Relaxed point defects in Zn8Se7S (F-43m)

Each is one defect in a periodic cell, named by the atoms that it adds and removes. Nearby atoms may have rearranged, and its site needn't be the most stable one. Unless it was free, the lattice is the bulk crystal's, which may come from another functional.

O in place of one S atom (OS3Se28Zn32, charge +2), loosely relaxed in r2SCAN:
64
Lattice="0 11.2632 0 -11.2632 0 0 0 0 11.2632" pbc="T T T"
Se -11.24 0.015 0.014
Se -5.619 5.622 0.046
Se -8.325 2.818 0.05
Zn -3.953 1.034 1.027
Zn -1.268 4.259 1.281
Zn -9.995 7.107 1.265
Zn -9.788 1.405 1.4
Zn -4.207 7.077 1.393
Zn -6.964 9.831 1.412
Zn -1.398 9.883 1.416
Zn -7.152 4.415 1.477
Se -2.642 5.713 2.72
Se -8.327 0.048 2.819
Se -0.038 2.758 2.756
Se -8.716 5.69 2.759
Se -11.222 8.535 2.816
Se -5.682 8.303 2.882
Se -2.865 11.253 2.858
Se -5.991 3.692 3.712
Zn -3.635 4.072 4.051
Zn -9.987 4.195 4.198
Zn -7.131 6.772 4.223
Zn -1.3 7.098 4.232
Zn -4.327 9.814 4.204
Zn -1.261 1.282 4.253
Zn -9.754 9.886 4.253
Zn -7.164 1.469 4.42
O -6.404 4.983 4.994
Se -5.624 0.04 5.625
Se -8.358 8.375 5.624
Se -2.79 8.493 5.584
S -11.208 11.182 5.62
Se -2.644 2.727 5.688
Se -8.719 2.756 5.698
Se -11.257 5.664 5.666
Zn -7.133 4.215 6.784
Zn -7.026 9.866 7.015
Zn -1.331 9.903 6.992
Zn -9.994 1.265 7.109
Zn -4.202 1.403 7.051
Zn -1.304 4.23 7.09
Zn -9.822 7.072 7.069
Zn -3.844 7.381 7.372
Se -5.67 2.873 8.307
Se -8.362 5.625 8.381
Se -2.786 11.257 8.448
Se -11.225 2.816 8.534
Se -2.794 5.589 8.486
Se -5.629 8.465 8.474
Se -0.001 8.452 8.455
Se -8.421 11.248 8.463
Zn -6.963 1.412 9.829
Zn -4.323 4.213 9.81
Zn -1.401 1.415 9.871
Zn -9.756 4.251 9.881
Zn -7.026 7.01 9.87
Zn -1.331 6.993 9.9
Zn -9.845 9.855 9.857
Zn -4.228 9.891 9.884
S -11.209 5.62 11.183
S -5.644 11.227 11.233
Se -2.859 2.86 11.252
Se -8.419 8.458 11.253
Se -2.782 8.457 11.255

O in place of one S atom (OS3Se28Zn32, charge -2), loosely relaxed in r2SCAN:
64
Lattice="0 11.2632 0 -11.2632 0 0 0 0 11.2632" pbc="T T T"
Se -2.812 2.826 0.011
Se -8.437 8.454 0.011
Zn -9.838 1.426 1.41
Zn -4.29 1.398 1.387
Zn -7.037 4.226 1.413
Zn -1.367 4.303 1.364
Zn -9.866 6.975 1.387
Zn -4.209 7.056 1.434
Zn -6.96 9.899 1.364
Zn -1.411 9.855 1.411
Se -2.816 0.026 2.816
Se -0.013 2.826 2.81
Se -5.607 2.865 2.846
Se -2.847 5.603 2.845
Se -8.398 5.656 2.845
Se -11.241 8.45 2.815
Se -5.661 8.42 2.846
Se -8.437 11.251 2.81
Zn -7.037 1.439 4.203
Zn -9.826 4.228 4.202
Zn -1.435 7.055 4.209
Zn -4.209 9.832 4.209
Zn -1.387 1.398 4.291
Zn -9.867 9.877 4.29
Zn -4.464 4.454 4.462
Zn -6.811 6.802 4.461
S -11.247 0.016 5.618
Se -5.62 0.013 5.62
Se -8.408 2.858 5.64
Se -2.847 2.867 5.605
Se -11.254 5.643 5.62
O -5.641 5.623 5.641
Se -8.397 8.418 5.606
Se -2.847 8.418 5.661
Zn -6.806 4.457 6.806
Zn -4.463 6.802 6.811
Zn -9.864 1.398 6.968
Zn -4.203 1.44 7.035
Zn -1.416 4.227 7.037
Zn -9.826 7.061 7.035
Zn -7.036 9.849 7.036
Zn -1.367 9.899 6.96
Se -8.437 0.024 8.437
Se -11.238 2.827 8.436
Se -5.64 2.857 8.408
Se -8.408 5.624 8.406
Se -2.846 5.659 8.397
Se -5.607 8.418 8.398
Se -0.013 8.454 8.437
Se -2.813 11.253 8.437
Zn -1.409 1.426 9.837
Zn -4.203 4.229 9.825
Zn -7.036 7.06 9.825
Zn -9.839 9.855 9.838
Zn -6.969 1.398 9.865
Zn -9.866 4.297 9.865
Zn -1.388 6.975 9.866
Zn -4.29 9.877 9.866
S -5.618 0.017 11.246
Se -8.438 2.826 11.236
S -11.248 5.647 11.248
Se -2.815 8.45 11.24
Se -11.255 0.01 11.255
Se -5.62 5.643 11.254

O in place of one S atom (OS7Se56Zn64), relaxed in r2SCAN:
128
Lattice="-11.2632 0 11.2632 0 11.2632 11.2632 -11.2632 11.2632 0" pbc="T T T"
Se 0 0 0
Se -2.818 2.819 0.001
Se -5.631 5.633 0.001
Se -8.445 8.446 0.001
Se -2.818 0.003 2.818
Se -5.624 2.817 2.816
Se -0.001 2.819 2.818
Se -8.448 5.641 2.815
Se -2.816 5.625 2.816
Se -11.262 8.446 2.818
Se -5.639 8.448 2.815
Se -8.445 11.263 2.818
Zn -4.264 4.262 4.264
Zn -7 6.998 4.263
Zn -9.896 9.895 4.263
Zn -12.631 12.629 4.263
Se -5.632 0.002 5.631
Se -8.447 2.817 5.639
Se -2.816 2.817 5.624
Se -11.262 5.633 5.631
S -5.632 5.633 5.631
Se -0.002 5.633 5.631
Se -8.448 8.448 5.623
Se -2.816 8.448 5.639
S -11.263 11.265 5.639
Se -5.631 11.263 5.63
Zn -6.999 4.262 7
Zn -9.851 7.039 7.041
Zn -4.263 6.998 7
Zn -7.04 9.85 7.04
Zn -12.657 9.867 6.996
Zn -15.486 12.673 7.041
Zn -9.867 12.657 6.998
Zn -12.675 15.484 7.041
Se -8.445 0.003 8.445
Se -11.262 2.819 8.445
Se -5.64 2.817 8.446
Se -8.447 5.625 8.447
Se -2.816 5.641 8.447
Se -11.272 8.446 8.444
Se -5.624 8.448 8.447
Se -0.001 8.446 8.445
Se -14.082 11.255 8.444
Se -8.444 11.272 8.444
Se -2.818 11.263 8.445
Se -11.255 14.083 8.444
Zn -9.896 4.261 9.896
Zn -12.658 6.996 9.868
Zn -7.04 7.038 9.851
Zn -15.53 9.867 9.868
Zn -9.852 9.85 9.853
Zn -4.263 9.895 9.897
Zn -18.264 12.629 9.896
Zn -12.674 12.672 9.852
Zn -6.998 12.657 9.867
Zn -15.486 15.484 9.851
Zn -9.868 15.528 9.868
Zn -12.63 18.262 9.896
Se -8.445 2.819 11.262
S -11.263 5.639 11.263
Se -5.631 5.632 11.262
Se -14.082 8.446 11.253
Se -8.444 8.445 11.272
Se -2.818 8.446 11.262
S -16.888 11.265 11.263
Se -11.264 11.264 11.263
S -5.639 11.265 11.263
Se -14.082 14.083 11.271
Se -8.444 14.084 11.254
S -11.263 16.889 11.263
Zn -12.63 4.262 12.63
Zn -18.263 9.895 12.63
Zn -4.263 12.629 12.631
Zn -9.896 18.262 12.63
Zn -15.485 7.039 12.675
Zn -9.867 6.996 12.659
Zn -12.674 9.85 12.674
Zn -6.997 9.867 12.658
Zn -21.116 12.672 12.674
Zn -15.528 12.656 12.658
Zn -9.852 12.672 12.674
Zn -18.305 15.481 12.684
Zn -12.657 15.528 12.657
Zn -7.04 15.484 12.675
Zn -15.483 18.304 12.684
Zn -12.674 21.114 12.674
Se -11.254 8.446 14.082
Se -14.082 11.273 14.081
Se -8.445 11.256 14.081
Se -16.88 14.134 14.133
Se -11.272 14.083 14.081
Se -19.656 16.907 14.134
Se -14.133 16.882 14.132
Se -16.907 19.658 14.132
Zn -12.675 7.04 15.486
Zn -15.485 9.85 15.486
Zn -9.868 9.867 15.53
Zn -18.306 12.683 15.483
Zn -12.658 12.656 15.528
Zn -7.041 12.673 15.486
Zn -21.106 15.481 15.485
Zn -9.851 15.484 15.486
Zn -12.684 18.304 15.483
Zn -15.483 21.105 15.483
Zn -15.692 15.691 15.693
Zn -18.098 18.097 15.692
S -11.264 11.264 16.888
Se -19.656 14.134 16.909
Se -14.133 14.134 16.88
O -16.895 16.896 16.895
Se -19.657 19.657 16.883
Se -14.133 19.657 16.907
Zn -18.097 15.691 18.098
Zn -15.689 18.099 18.101
Zn -12.63 9.895 18.264
Zn -9.896 12.629 18.264
Zn -15.482 12.682 18.306
Zn -12.683 15.48 18.306
Zn -21.106 18.305 18.307
Zn -18.307 21.106 18.306
Se -16.908 14.134 19.656
Se -19.657 16.882 19.657
Se -14.133 16.907 19.656
Se -16.885 19.658 19.657
Zn -12.674 12.672 21.116
Zn -15.483 15.481 21.107
Zn -18.307 18.304 21.107
Zn -21.116 21.114 21.116
